Relaxed structures: amorphous SiO2/HfO2 with an oxide layer of 75% Sm and 25% Bi

Each slab has the added oxide between SiO2 below and HfO2 above. Learned potentials melted, quenched and relaxed it. DFT then relaxed only its middle, for up to 12 steps.

A slab (Bi2Hf24O108Si24Sm6), relaxed in r2SCAN:
164
Lattice="10.5 0 0 0 10.5 0 0 0 29" pbc="T T F"
O 5.556 5.339 5.09
O 2.915 6.08 5.117
O 3.831 10.454 5.13
O 4.749 7.971 5.211
O 6.627 9.704 5.234
O 1.243 9.675 5.365
O 7.293 3.114 5.643
Si 4.431 6.442 5.596
O 9.223 9.119 5.633
O 0.517 7.113 5.75
Si 5.069 9.499 5.67
O 1.045 4.351 5.751
Si 2.395 0.167 5.928
O 1.891 1.73 5.983
Si 1.555 5.878 6.007
O 9.864 2.401 6.054
Si 6.113 4.17 6.089
Si 0.204 8.68 6.141
Si 7.862 9.688 6.311
Si 0.844 2.901 6.487
Si 8.362 2.306 6.62
O 4.822 3.277 6.561
O 8.015 0.734 6.799
O 4.457 6.346 7.21
O 5.171 9.845 7.269
O 6.718 4.893 7.428
O 2.683 10.059 7.415
O 7.599 8.615 7.526
O 1.917 5.953 7.588
O 0.293 8.938 7.748
Si 4.509 2.993 8.141
O 8.348 3.036 8.091
O 0.941 3.118 8.101
O 3.85 1.557 8.34
Si 3.371 5.82 8.273
Si 4.021 10.445 8.25
Si 7.117 3.914 8.671
O 3.652 4.265 8.69
O 5.879 2.947 9.008
Si 7.352 8.446 9.111
Si 10.435 8.49 9.285
O 6.305 7.226 9.364
O 3.639 6.753 9.566
Si 0.896 2.873 9.675
O 0.527 7.025 9.712
O 8.867 8.275 9.65
O 4.151 9.948 9.769
O 6.719 9.702 9.938
O 7.61 4.736 9.976
O 10.044 2.006 10.121
O 0.445 9.779 10.152
O 1.85 1.673 10.31
O 1.218 4.354 10.254
Si 5.055 6.86 10.369
Si 0.501 0.79 10.745
Si 0.635 5.778 10.776
Si 5.356 9.71 10.829
O 9.69 5.286 11.401
O 5.287 5.658 11.36
O 5.038 8.193 11.407
Si 8.045 5.23 11.458
O 1.437 6.347 12.032
O 5.504 0.132 12.106
O 7.867 6.736 12.084
O 0.218 0.715 12.327
O 7.485 4.23 12.638
O 2.566 10.05 13.046
Sm 5.925 6.765 13.241
Sm 9.955 7.067 13.327
O 5.647 2.387 13.377
Si 6.093 0.811 13.484
Bi 2.547 4.862 13.504
Si 1.075 10.382 13.484
O 7.669 0.684 13.652
Si 6.485 3.686 13.865
O 0.313 9.01 13.903
O 3.607 6.608 13.955
O 0.603 5.289 14.222
O 5.468 4.859 14.305
Sm 3.578 8.882 14.615
O 5.317 0.066 14.729
O 0.929 0.959 14.727
Sm 9.239 1.78 14.772
O 7.403 3.362 15.132
O 8.969 6.674 15.329
O 5.651 7.528 15.382
O 3.016 4.46 15.746
Hf 4.403 5.94 16.003
O 3.066 0.017 16.111
O 9.597 3.601 16.189
Bi 10.493 5.462 16.268
O 2.957 7.443 16.351
O 9.62 0.457 16.525
Hf 1.182 0.346 16.76
Hf 5.064 0.35 16.776
O 6.801 1.644 16.989
Sm 7.456 7.4 17.045
O 6.137 5.305 17.111
Hf 7.652 3.673 17.232
O 6.593 9.586 17.356
O 4.358 1.906 17.872
Sm 2.814 3.592 17.948
Hf 8.152 0.333 18.012
O 1.279 1.798 18.038
O 8.79 5.467 17.956
O 4.234 9.277 18.019
O 3.813 5.798 18.075
O 8.973 8.897 18.073
O 1.354 9.37 18.13
O 8.794 2.308 18.322
Hf 2.805 7.792 18.312
O 6.516 3.749 19.089
O 0.957 4.128 19.07
O 1.034 7.067 19.085
O 6.359 7.288 19.14
Hf 5.413 5.492 19.328
Hf 10.359 2.371 19.498
Hf 10.34 8.862 19.463
O 6.707 0.418 19.586
Hf 5.393 2.029 19.629
Hf 10.105 5.605 19.56
Hf 5.469 9.162 19.581
O 9.641 0.34 19.802
O 4.083 3.805 19.954
O 3.943 7.571 20.021
O 4.196 0.375 20.127
O 9.193 7.337 20.132
O 9.208 3.899 20.17
O 5.232 2.125 21.676
O 10.482 2.124 21.678
O 5.233 5.626 21.677
O 10.483 5.625 21.68
O 5.233 9.122 21.678
O 10.486 9.119 21.682
O 2.705 2.133 21.871
O 7.954 2.123 21.87
O 2.704 5.635 21.873
O 7.955 5.628 21.874
O 2.705 9.13 21.873
O 7.957 9.124 21.873
Hf 3.82 0.38 22.159
Hf 9.071 0.375 22.16
Hf 3.82 3.883 22.16
Hf 9.07 3.876 22.16
Hf 3.822 7.382 22.162
Hf 9.074 7.376 22.165
Hf 1.235 2.131 23.262
Hf 6.482 2.124 23.26
Hf 1.234 5.631 23.265
Hf 6.485 5.625 23.263
Hf 1.237 9.129 23.267
Hf 6.486 9.124 23.263
O 5.188 0.379 23.634
O 10.439 0.381 23.635
O 5.189 3.879 23.634
O 10.439 3.881 23.636
O 5.193 7.376 23.636
O 10.443 7.375 23.641
O 2.381 0.382 23.684
O 7.63 0.374 23.684
O 2.381 3.882 23.686
O 7.63 3.873 23.683
O 2.386 7.383 23.692
O 7.635 7.376 23.691

A slab (Bi2Hf24O108Si24Sm6), relaxed in r2SCAN:
164
Lattice="10.5 0 0 0 10.5 0 0 0 29" pbc="T T F"
O 7.792 6.409 5.126
O 9.318 0.576 5.239
O 5.131 6.697 5.234
O 4.4 3.028 5.316
O 6.5 4.325 5.279
O 0.735 9.336 5.263
O 9.634 3.344 5.41
O 1.735 3.892 5.501
O 2.828 7.731 5.523
O 7.236 1.981 5.564
O 10.344 5.91 5.617
Si 6.416 5.857 5.7
Si 8.843 1.992 5.9
Si 5.953 2.95 5.881
O 9.013 8.357 5.879
Si 0.259 4.372 6.02
Si 9.833 9.723 5.976
Si 9.035 6.769 6.081
Si 2.049 9.017 6.121
Si 3.193 3.701 6.229
O 2.794 10.474 6.228
Si 3.943 6.858 6.336
O 3.531 5.275 6.71
O 6.294 5.914 7.33
O 3.059 2.506 7.351
O 9.304 1.963 7.469
O 5.747 2.725 7.47
Si 2.815 0.906 7.581
O 0.318 4.396 7.648
O 4.352 7.884 7.573
O 1.593 8.544 7.603
O 9.842 10.011 7.576
O 8.743 6.346 7.654
Si 10.226 0.905 8.303
O 1.346 0.961 8.272
Si 7.461 5.685 8.432
O 3.918 0.04 8.466
O 7.516 4.09 8.749
Si 4.298 8.975 8.749
Si 6.2 3.157 8.986
Si 1.005 4.895 9.032
O 1.113 6.497 8.966
O 2.593 4.517 9.069
Si 1.656 7.97 9.094
O 5.847 9.043 9.18
O 5.1 4.126 9.68
O 3.157 8.292 9.704
O 9.678 0.771 9.824
O 7.095 6.609 9.753
O 6.494 2.027 10.124
O 0.638 8.668 10.114
Si 6.792 8.199 10.174
O 8.194 8.998 10.242
Si 3.605 4.301 10.293
O 0.295 4.422 10.377
Si 8.971 10.266 10.871
O 3.018 3.05 11.116
O 3.649 5.45 11.443
O 2.014 10.498 11.356
O 5.93 8.106 11.52
Si 1.04 9.288 11.552
Si 6.723 1.662 11.727
O 7.962 0.614 11.798
O 10.021 9.74 12.017
Sm 1.327 4.342 12.327
O 5.492 0.811 12.361
Sm 3.264 1.308 12.42
Sm 5.62 6.129 12.429
O 1.608 8.148 12.559
O 7.059 2.922 12.691
O 1.932 2.61 13.624
O 4.051 7.408 13.553
Si 2.448 7.404 13.733
O 6.998 7.691 13.722
Sm 5.46 9.324 13.716
O 1.744 5.966 13.924
O 10.075 4.004 14.01
O 7.251 5.241 14.065
O 3.378 10.252 14.171
O 0.735 10.452 14.325
Hf 7.956 3.37 14.499
Bi 9.133 9.931 14.511
O 8.897 1.538 14.656
Si 7.424 6.666 14.9
Si 2.084 9.907 15.062
Bi 0.579 2.329 15.176
O 2.06 8.219 15.161
O 8.962 6.95 15.332
Sm 0.226 5.661 15.631
O 6.483 3.113 15.881
O 6.044 9.426 15.874
O 6.301 6.707 16.049
O 9.213 3.947 16.372
O 1.804 4.088 16.48
O 9.59 9.627 16.52
O 2.152 10.419 16.57
Hf 6.031 8.235 17.372
Hf 5.986 2.906 17.724
O 4.143 1.865 17.803
O 4.242 7.084 17.762
O 0.54 7.255 17.81
Sm 2.579 8.596 17.791
O 7.794 1.747 17.898
O 7.885 7.075 17.924
O 0.641 2.321 18.112
Hf 2.617 3.31 18.067
Hf 9.289 8.523 18.052
Hf 9.219 3.22 18.174
O 4.548 4.293 18.375
O 4.673 9.544 18.481
O 7.4 9.414 18.551
O 7.313 4.163 18.706
O 9.736 4.856 19.219
O 2.229 4.861 19.263
O 9.76 10.05 19.32
Hf 4.095 0.63 19.42
Hf 4.13 5.997 19.375
O 2.248 10.119 19.408
Hf 7.828 0.578 19.497
Hf 0.748 0.896 19.542
Hf 7.828 5.931 19.488
Hf 0.732 6.18 19.528
O 5.974 1.582 19.847
O 5.976 6.781 19.921
O 2.492 7.281 19.947
O 9.385 1.993 20.021
O 2.511 2.098 19.964
O 9.461 7.289 20.013
O 0.72 0.767 21.629
O 4.217 0.768 21.629
O 7.718 0.768 21.631
O 0.72 6.018 21.621
O 4.22 6.019 21.621
O 7.721 6.019 21.623
O 0.72 3.294 21.819
O 4.216 3.294 21.816
O 7.718 3.295 21.819
O 0.719 8.546 21.819
O 4.224 8.547 21.818
O 7.723 8.548 21.815
Hf 2.468 2.176 22.111
Hf 5.967 2.179 22.108
Hf 9.468 2.179 22.11
Hf 2.472 7.431 22.102
Hf 5.973 7.431 22.102
Hf 9.47 7.43 22.105
Hf 0.721 4.766 23.206
Hf 4.219 4.767 23.204
Hf 7.72 4.767 23.206
Hf 0.72 10.014 23.213
Hf 4.222 10.014 23.212
Hf 7.721 10.015 23.212
O 2.467 0.807 23.587
O 5.965 0.811 23.585
O 9.471 0.809 23.585
O 2.47 3.617 23.636
O 5.967 3.621 23.63
O 9.468 3.619 23.634
O 2.468 6.059 23.574
O 5.97 6.062 23.576
O 9.472 6.06 23.578
O 2.472 8.865 23.632
O 5.974 8.867 23.634
O 9.468 8.866 23.637

A slab (Bi2Hf24O108Si24Sm6), relaxed in r2SCAN:
164
Lattice="10.5 0 0 0 10.5 0 0 0 29" pbc="T T F"
O 3.676 7.601 5.037
O 3.082 10.198 5.171
O 2.122 2.226 5.334
O 2.661 4.949 5.327
O 5.307 5.463 5.252
O 0.123 4.007 5.529
O 5.762 9.239 5.544
Si 3.829 6.07 5.634
Si 4.127 9.036 5.716
O 0.396 0.261 5.762
O 7.866 4.524 5.786
O 7.292 7.121 5.777
O 8.358 9.813 5.841
Si 1.979 0.696 5.909
O 8.884 2.026 5.887
Si 1.704 3.715 5.89
Si 6.698 5.622 6.133
Si 9.169 3.607 6.211
Si 7.172 8.71 6.21
Si 9.377 0.523 6.339
O 3.804 6.419 7.217
O 4.008 9.13 7.333
O 2.336 0.606 7.504
O 1.901 3.538 7.493
O 6.119 5.39 7.685
O 9.402 3.874 7.796
O 7.287 8.563 7.844
O 9.405 0.626 7.966
O 8.967 6.445 8.08
Si 3.455 10.267 8.328
Si 4.685 5.792 8.408
Si 9.754 5.168 8.701
O 3.712 4.585 8.848
O 0.86 5.498 8.753
Si 8.414 7.812 8.754
O 9.74 8.72 8.791
O 4.608 0.813 8.851
Si 2.088 4.398 8.869
Si 9.774 10.265 9.251
O 4.861 6.72 9.713
O 2.942 9.579 9.693
O 0.688 0.278 9.787
O 7.712 7.493 10.15
O 9.252 4.876 10.209
Si 4.932 1.236 10.385
O 6.437 1.858 10.491
O 1.979 4.012 10.477
O 8.719 10.367 10.467
Si 1.65 9.78 10.636
O 3.833 2.329 10.773
O 0.888 8.418 10.937
Si 4.614 6.4 11.304
Si 3.289 3.671 11.436
O 4.499 4.78 11.459
O 4.848 0.156 11.632
Si 7.456 7.39 11.725
Si 8.868 4.734 11.779
Si 7.046 2.248 11.945
O 7.569 3.754 11.924
O 3.329 7.081 11.962
O 1.899 0.063 12.054
O 5.951 6.917 12.076
Si 8.612 10.171 12.06
O 8.45 6.241 12.316
Bi 1.269 6.816 12.308
O 7.734 8.843 12.369
O 8.064 1.128 12.532
O 10.036 4.163 12.667
O 5.805 2.132 13.03
O 2.913 3.535 12.995
O 9.931 9.926 12.953
Si 4.995 0.62 13.203
Si 1.032 10.028 13.32
O 1.574 8.53 13.688
O 5.926 10.089 13.996
O 3.805 1.087 14.163
Sm 1.03 3.704 14.186
O 1.488 5.828 14.4
O 0.974 0.55 14.567
Sm 4.796 3.489 14.691
O 4.405 5.744 15.292
O 6.852 4.234 15.508
Sm 2.571 7.385 15.516
Bi 6.383 6.286 15.607
Hf 6.262 10.002 15.953
Sm 9.599 10.437 16.027
Sm 2.675 0.776 16.149
O 7.446 1.07 16.152
O 1.286 2.768 16.165
O 7.801 8.826 16.184
O 4.376 8.952 16.228
O 0.877 8.913 16.38
O 4.514 2.296 16.522
Sm 7.805 3.038 17.406
O 9.822 1.629 17.66
O 6.181 6.991 17.741
O 9.643 4.349 17.925
O 2.559 7.224 17.869
O 9.549 7.141 18.04
O 5.921 4.187 18.119
O 2.557 4.444 18.052
O 6.058 9.696 18.08
O 2.658 9.782 18.129
O 2.507 1.873 18.18
Hf 0.78 3.089 18.17
O 9.497 9.642 18.166
Hf 4.149 3.191 18.335
Hf 0.762 8.363 18.34
Hf 4.277 8.428 18.311
Hf 7.875 8.268 18.361
O 7.674 1.581 19.283
Hf 9.545 5.625 19.541
Hf 9.507 0.614 19.554
O 4.518 1.623 19.583
Hf 6.113 5.591 19.575
Hf 2.554 5.775 19.574
O 4.376 6.858 19.624
Hf 6.114 0.425 19.703
Hf 2.506 0.532 19.676
O 0.702 1.682 19.814
O 0.839 6.858 19.768
O 7.747 6.864 19.78
O 0.803 4.35 19.999
O 7.838 4.39 20.047
O 0.838 9.641 20.007
O 4.258 4.367 20.092
O 4.323 9.583 20.058
O 7.797 9.577 20.058
O 2.561 0.25 21.712
O 6.061 0.253 21.707
O 9.552 0.252 21.709
O 2.563 5.502 21.717
O 6.065 5.504 21.718
O 9.554 5.503 21.72
O 2.565 2.973 21.905
O 6.062 2.976 21.911
O 9.56 2.976 21.908
O 2.564 8.223 21.908
O 6.067 8.222 21.911
O 9.563 8.222 21.908
Hf 0.814 4.089 22.197
Hf 4.314 4.089 22.199
Hf 7.811 4.092 22.202
Hf 0.813 9.337 22.194
Hf 4.316 9.336 22.192
Hf 7.813 9.338 22.192
Hf 2.563 1.5 23.295
Hf 6.062 1.498 23.295
Hf 9.559 1.502 23.294
Hf 2.564 6.752 23.3
Hf 6.065 6.751 23.305
Hf 9.562 6.753 23.304
O 0.806 0.205 23.665
O 4.315 0.202 23.665
O 7.808 0.205 23.666
O 0.814 2.646 23.718
O 4.311 2.645 23.724
O 7.811 2.647 23.725
O 0.814 5.455 23.672
O 4.314 5.455 23.674
O 7.811 5.455 23.682
O 0.814 7.898 23.723
O 4.314 7.897 23.723
O 7.816 7.9 23.727

A slab (Bi2Hf24O108Si24Sm6), relaxed in r2SCAN:
164
Lattice="10.5 0 0 0 10.5 0 0 0 29" pbc="T T F"
O 2.317 4.683 5.088
O 4.77 3.497 5.282
O 10.159 4.002 5.251
O 4.715 6.122 5.359
O 7.372 3.883 5.641
Si 3.841 4.795 5.681
O 1.594 2.268 5.862
Si 1.159 3.825 5.877
O 6.919 7.622 5.893
O 6.469 1.469 6.114
O 2.811 0.039 6.234
Si 6.066 3.047 6.165
Si 8.874 3.632 6.202
O 8.157 9.908 6.235
Si 5.41 7.195 6.369
O 4.389 8.449 6.437
O 8.982 2.022 6.496
O 9.612 7.793 6.649
Si 7.846 0.887 6.791
Si 8.081 8.376 6.776
Si 2.26 1.358 7.011
Si 3.17 9.232 7.128
O 3.602 4.779 7.28
O 1.856 8.238 7.294
O 1.033 4.197 7.464
O 8.996 4.578 7.525
O 5.712 3.369 7.737
O 3.384 2.216 7.823
Si 0.318 7.854 7.77
O 5.585 6.609 7.884
O 1.217 0.791 8.114
Si 4.162 3.597 8.222
O 7.567 8.204 8.336
O 7.768 0.681 8.377
Si 10.361 4.846 8.378
O 0.245 6.421 8.544
O 3.718 9.927 8.504
O 10.392 9.069 8.746
Si 6.394 7.392 9.028
Si 0.448 0.031 9.321
O 10.111 3.98 9.714
O 5.545 0.726 9.782
Si 7.169 0.944 9.845
O 4.152 3.791 9.841
O 5.47 8.463 9.765
Si 4.662 9.858 9.83
O 10.052 1.273 9.919
O 7.047 6.319 10.022
O 7.767 2.469 10.147
Si 9.365 2.67 10.335
O 1.238 10.057 10.661
O 7.714 10.386 10.886
O 3.936 9.709 11.269
Si 4.532 3.892 11.438
Si 6.641 6.089 11.558
O 5.203 5.365 11.674
O 9.571 3.066 11.94
O 5.567 2.785 12.066
O 7.724 5.053 12.171
Si 0.917 9.653 12.202
O 6.535 7.504 12.322
O 0.737 8.036 12.332
O 3.204 3.866 12.364
O 10.289 5.566 12.576
Si 9.107 4.48 12.715
Sm 7.859 9.394 12.764
O 10.12 10.383 12.814
Si 3.755 9.66 12.878
O 2.199 10.178 13.101
Si 10.377 7.034 13.303
O 4.852 0.175 13.52
O 8.887 7.571 13.585
O 3.835 8.265 13.7
Hf 5.807 1.863 13.811
O 7.667 0.81 13.935
Sm 10.325 1.923 13.92
Si 3.064 3.801 14.022
O 8.928 3.844 14.187
O 1.657 3.051 14.326
Bi 5.628 6.975 14.409
O 4.265 2.812 14.575
O 3.329 5.266 14.681
O 0.454 6.932 14.79
O 6.879 8.881 15.32
Sm 2.49 7.234 15.517
O 7.011 5.504 15.703
O 6.629 2.148 15.826
Hf 8.062 0.282 15.901
O 9.345 1.83 15.915
Sm 8.705 7.368 15.98
Bi 2.723 0.765 16.116
Hf 8.262 3.879 16.187
O 9.54 9.503 16.213
O 2.008 9.295 16.323
O 4.688 7.48 16.387
O 9.541 5.369 16.618
O 4.599 0.267 17.023
Hf 5.537 8.959 17.503
O 7.041 0.152 17.722
O 1.369 0.774 17.693
Hf 5.731 1.985 17.685
Sm 5.525 5.651 17.737
O 1.615 7.093 17.725
O 4.102 2.939 17.786
O 6.769 3.806 17.811
O 6.971 7.457 17.846
Hf 0.561 9.245 17.902
O 9.083 3.285 17.967
O 1.096 3.843 18.004
Hf 0.211 5.63 18.295
O 9.615 7.659 18.308
Hf 0.096 2.055 18.631
O 9.679 0.064 18.711
O 4.323 8.472 18.905
O 3.828 5.742 19.058
Sm 2.816 3.767 19.436
Hf 7.974 0.417 19.64
Hf 7.952 3.786 19.575
O 9.173 5.441 19.606
Hf 8.015 7.216 19.57
Hf 2.74 7.365 19.551
O 6.507 1.983 19.712
O 1.359 8.899 19.744
O 6.683 5.61 19.915
O 1.388 5.72 20.027
O 7.127 9.074 20.002
O 9.067 2.121 20.095
O 1.324 2.173 20.104
O 2.601 0.338 21.679
O 7.852 0.331 21.687
O 2.599 3.84 21.683
O 7.849 3.837 21.686
O 2.594 7.347 21.681
O 7.846 7.336 21.685
O 0.075 0.339 21.874
O 5.326 0.338 21.88
O 0.073 3.84 21.875
O 5.326 3.838 21.88
O 0.07 7.341 21.875
O 5.321 7.338 21.877
Hf 1.191 2.089 22.164
Hf 6.441 2.087 22.173
Hf 1.187 5.592 22.166
Hf 6.438 5.59 22.171
Hf 1.19 9.09 22.163
Hf 6.439 9.088 22.17
Hf 3.854 0.337 23.265
Hf 9.109 0.335 23.266
Hf 3.854 3.837 23.267
Hf 9.106 3.837 23.268
Hf 3.851 7.34 23.265
Hf 9.104 7.338 23.267
O 2.562 2.091 23.636
O 7.815 2.09 23.642
O 2.559 5.594 23.637
O 7.812 5.59 23.641
O 2.561 9.094 23.637
O 7.812 9.087 23.643
O 5.002 2.087 23.693
O 10.255 2.087 23.688
O 4.999 5.589 23.693
O 10.252 5.589 23.69
O 5.002 9.086 23.693
O 10.254 9.088 23.69

A slab (Bi2Hf24O108Si24Sm6), relaxed in r2SCAN:
164
Lattice="10.5 0 0 0 10.5 0 0 0 30" pbc="T T F"
O 1.498 8.148 5.484
O 4.139 8.991 5.613
O 9.318 9.075 5.585
O 3.448 6.298 5.903
O 6.758 9.815 5.853
Si 2.994 7.885 6.086
Si 0.307 8.926 6.274
O 0.81 10.486 6.378
Si 5.265 9.789 6.539
Si 8.231 9.89 6.511
O 5.073 0.924 6.714
O 8.931 0.849 6.903
O 4.364 3.748 6.944
O 0.397 2.699 7.156
Si 3.603 5.219 7.164
Si 0.012 1.104 7.266
Si 4.455 2.186 7.551
O 2.082 4.79 7.595
O 2.952 1.601 7.749
O 2.825 8.132 7.694
O 10.45 8.149 7.693
O 5.263 8.869 7.917
O 8.076 9.159 7.944
Si 1.056 3.74 8.264
O 4.382 6.175 8.272
O 8.307 6.559 8.364
Si 9.045 8.014 8.522
Si 4.171 7.804 8.553
O 0.596 0.721 8.764
O 5.297 2.321 8.95
Si 2.056 1.378 9.082
O 6.665 4.502 9.065
O 10.365 4.466 9.071
O 1.805 2.926 9.486
Si 7.506 5.805 9.594
Si 5.806 3.476 9.947
O 4.16 8.06 10.123
O 9.251 8.206 10.117
O 2.784 0.423 10.162
O 6.472 6.801 10.344
O 4.552 4.178 10.703
Si 9.911 4.339 10.665
O 8.56 5.244 10.683
O 9.569 2.764 10.984
O 6.721 2.816 11.132
O 0.942 9.2 11.061
O 9.198 0.164 11.16
Si 5.354 7.616 11.219
Si 9.825 9.172 11.252
Si 1.952 10.426 11.476
Bi 2.399 6.284 11.643
O 0.457 4.833 11.766
O 1 1.167 11.919
Si 9.906 1.463 11.852
O 5.994 8.905 11.905
O 3.914 2.088 12.217
Si 4.17 3.641 12.228
O 4.487 6.773 12.289
O 2.862 9.839 12.645
Sm 5.056 0.281 12.659
Si 6.875 3.203 12.715
O 2.934 4.516 12.733
O 9.631 8.647 12.779
O 5.508 3.968 13.157
O 8.101 4.03 13.274
O 9.453 1.532 13.411
O 6.876 1.697 13.428
O 1.578 6.764 13.456
Sm 1.073 4.446 14.102
Si 8.829 8.666 14.204
Si 8.165 1.189 14.352
O 7.876 7.388 14.356
Sm 1.632 8.795 14.391
O 7.98 10.059 14.377
Bi 5.45 7.995 14.697
O 4.981 10.075 14.697
O 1.327 2.48 14.984
Sm 7.769 5.253 15.054
O 9.983 8.699 15.343
O 3.35 7.7 15.412
O 9.974 5.266 15.556
O 2.299 0.017 15.711
O 8.15 1.919 15.773
O 2.878 5.011 15.874
O 5.715 5.751 15.968
Si 1.465 1.358 16.11
O 5.071 2.441 16.233
Si 2.855 6.531 16.429
O 10.473 0.96 16.672
Sm 4.477 0.323 16.766
O 5.946 8.518 16.777
Hf 4.608 4.133 16.863
O 1.401 7.07 16.98
O 2.439 1.927 17.326
Hf 9.935 5.54 17.489
O 8.184 6.706 17.472
Sm 9.38 8.806 17.566
Hf 8.992 1.855 17.675
O 8.741 3.925 17.816
O 3.805 6.605 17.772
Hf 6.072 6.803 17.787
O 8.116 0.044 18.168
O 6.205 4.661 18.159
O 0.803 4.484 18.52
O 3.58 9.387 18.475
O 0.714 9.493 18.557
O 3.679 3.97 18.669
Hf 2.138 8.063 18.831
Hf 1.968 2.854 19.043
O 5.402 0.871 19.068
O 10.396 6.95 19.058
O 0.068 1.825 19.165
O 7.782 2.168 19.6
Hf 7.444 4.083 19.704
O 5.53 6.727 19.703
Hf 7.283 0.255 20.064
Hf 4.162 5.373 20.131
Hf 4.038 10.438 20.142
Hf 0.574 0.153 20.197
O 2.443 1.279 20.178
O 2.416 6.593 20.154
Hf 0.597 5.515 20.3
O 9.253 4.539 20.576
O 9.178 9.868 20.559
O 2.14 4.119 20.724
O 5.693 4.092 20.718
O 2.167 9.274 20.665
O 5.8 9.52 20.729
O 0.489 0.185 22.331
O 3.974 0.178 22.325
O 7.493 0.18 22.33
O 0.49 5.435 22.325
O 3.99 5.431 22.328
O 7.472 5.434 22.33
O 0.484 2.912 22.528
O 3.983 2.901 22.512
O 7.478 2.907 22.518
O 0.489 8.158 22.517
O 3.987 8.154 22.52
O 7.49 8.158 22.527
Hf 2.236 4.025 22.809
Hf 5.729 4.027 22.813
Hf 9.231 4.022 22.811
Hf 2.237 9.275 22.811
Hf 5.736 9.269 22.809
Hf 9.24 9.276 22.817
Hf 0.485 1.439 23.914
Hf 3.981 1.438 23.906
Hf 7.481 1.441 23.908
Hf 0.488 6.691 23.908
Hf 3.986 6.687 23.912
Hf 7.485 6.687 23.914
O 2.232 0.147 24.286
O 5.731 0.147 24.273
O 9.238 0.148 24.288
O 2.238 2.589 24.337
O 5.728 2.587 24.337
O 9.227 2.588 24.336
O 2.238 5.397 24.28
O 5.731 5.395 24.291
O 9.234 5.397 24.277
O 2.236 7.839 24.338
O 5.735 7.837 24.34
O 9.241 7.837 24.34

A slab (Bi2Hf24O108Si24Sm6), relaxed in r2SCAN:
164
Lattice="10.5 0 0 0 10.5 0 0 0 30" pbc="T T F"
O 9.98 6.447 5.493
O 8.835 9.25 5.514
O 1.002 4.284 5.839
O 8.344 1.584 5.92
Si 9.176 7.733 6.132
O 8.813 4.104 6.235
O 4.013 0.08 6.295
O 3.7 4.014 6.257
Si 10.143 5.045 6.334
O 7.734 7.048 6.324
O 5.351 8.254 6.287
Si 8.335 0.041 6.443
O 2.123 1.965 6.36
O 6.27 3.27 6.505
Si 2.203 3.553 6.665
O 1.362 9.98 6.719
Si 7.845 2.907 6.756
O 6.756 10.362 6.782
Si 2.582 0.539 6.947
O 5.545 5.747 6.875
Si 5.262 9.753 6.911
Si 6.294 7.138 7.005
Si 5.084 4.227 7.073
O 10.095 8.07 7.428
O 9.394 0.018 7.698
Si 0.196 9.522 7.784
O 10.331 5.324 7.936
O 1.98 3.914 8.253
O 7.871 2.614 8.371
O 2.798 0.661 8.547
O 4.989 9.603 8.498
O 4.756 4.007 8.643
O 6.611 7.559 8.552
Si 0.583 4.335 8.983
O 10.26 2.956 9.155
O 0.914 9.46 9.233
O 3.022 8.356 9.284
Si 5.959 8.711 9.483
Si 2.442 9.894 9.555
Si 8.768 2.728 9.698
O 7.177 9.591 10.03
O 3.591 5.878 10.117
Si 4.307 4.397 10.157
O 8.524 1.371 10.504
O 0.636 4.972 10.46
Si 3.556 7.445 10.486
O 8.623 4.008 10.722
O 5.109 8.031 10.742
O 3.527 3.194 10.859
O 2.835 10.407 11.007
Si 7.484 0.288 11.076
O 5.583 4.653 11.228
Si 9.943 4.6 11.517
O 6.1 0.904 11.581
O 2.626 7.756 11.781
Sm 4.047 1.408 11.984
O 8.377 10.061 12.242
O 9.641 5.865 12.419
O 10.421 3.358 12.503
Si 5.381 4.814 12.812
O 4.135 5.81 13.185
Si 2.368 8.566 13.155
O 1.211 9.741 13.242
O 5.104 3.305 13.516
O 6.545 5.541 13.648
O 3.731 9.269 13.687
Si 8.115 9.622 13.741
O 7.689 8.078 13.95
Si 0.524 3.293 13.996
Sm 5.402 7.829 13.986
O 2.018 3.902 14.063
O 1.936 7.366 14.195
Sm 8.626 5.948 14.271
O 6.85 10.444 14.327
Si 0.493 0.019 14.446
O 0.576 1.652 14.397
O 9.465 9.976 14.621
Hf 2.772 5.673 14.722
Si 4.955 2.873 15.081
O 10.085 4.081 15.08
O 4.4 1.353 15.179
O 4.388 6.687 15.749
O 6.41 2.686 15.883
O 4.118 3.989 15.896
O 1.102 10.096 15.921
O 9.501 7.084 16.064
Hf 6.354 0.411 16.179
O 5.216 9.22 16.259
O 1.589 5.478 16.381
Sm 3.204 0.041 16.65
O 8.263 4.746 16.72
O 8.125 0.107 16.948
Bi 9.368 2.102 17.014
Hf 10.183 5.535 17.121
Sm 9.931 9.017 17.197
Hf 4.717 7.561 17.481
Sm 2.661 4.005 17.636
Bi 6.579 4.104 17.575
O 5.484 0.931 18.003
O 2.868 1.744 18.078
O 0.326 3.571 18.096
O 0.409 7.067 18.183
O 3.361 8.856 18.228
O 10.391 0.854 18.389
O 6.466 7.593 18.412
O 7.694 2.559 18.468
O 3.685 6.103 18.568
O 9.407 5.316 19.416
Hf 6.601 1.075 19.6
O 10.36 9.031 19.563
O 3.562 3.803 19.703
O 7.865 10.075 19.859
Hf 3.284 1.822 19.991
Hf 10.341 3.708 20.132
Hf 10.47 7.02 20.073
Hf 6.847 8.404 20.2
O 5.252 9.878 20.2
Hf 0.014 0.36 20.252
Hf 3.45 8.965 20.253
O 2.168 10.485 20.3
O 1.32 5.16 20.368
Hf 3.274 5.639 20.448
O 5.2 2.01 20.723
O 9.119 2.067 20.678
O 1.406 2.302 20.699
O 1.988 7.496 20.742
O 4.886 7.318 20.765
O 8.56 7.466 20.787
O 3.405 3.627 22.391
O 6.91 3.631 22.393
O 10.407 3.628 22.387
O 3.42 8.881 22.398
O 6.916 8.882 22.403
O 10.411 8.878 22.4
O 3.411 1.105 22.588
O 6.912 1.108 22.594
O 10.412 1.104 22.582
O 3.411 6.357 22.586
O 6.911 6.358 22.593
O 10.412 6.357 22.586
Hf 1.66 2.222 22.872
Hf 5.16 2.223 22.879
Hf 8.663 2.223 22.876
Hf 1.662 7.473 22.881
Hf 5.163 7.474 22.885
Hf 8.663 7.477 22.886
Hf 3.408 4.887 23.972
Hf 6.91 4.888 23.977
Hf 10.409 4.886 23.97
Hf 3.413 10.139 23.98
Hf 6.913 10.14 23.984
Hf 10.413 10.141 23.978
O 1.658 3.598 24.341
O 5.159 3.597 24.346
O 8.66 3.599 24.345
O 1.665 8.848 24.349
O 1.66 0.791 24.403
O 5.16 0.79 24.408
O 8.666 0.791 24.405
O 1.66 6.037 24.401
O 5.157 6.037 24.408
O 8.662 6.038 24.406
O 8.663 8.85 24.358
O 5.163 8.851 24.354
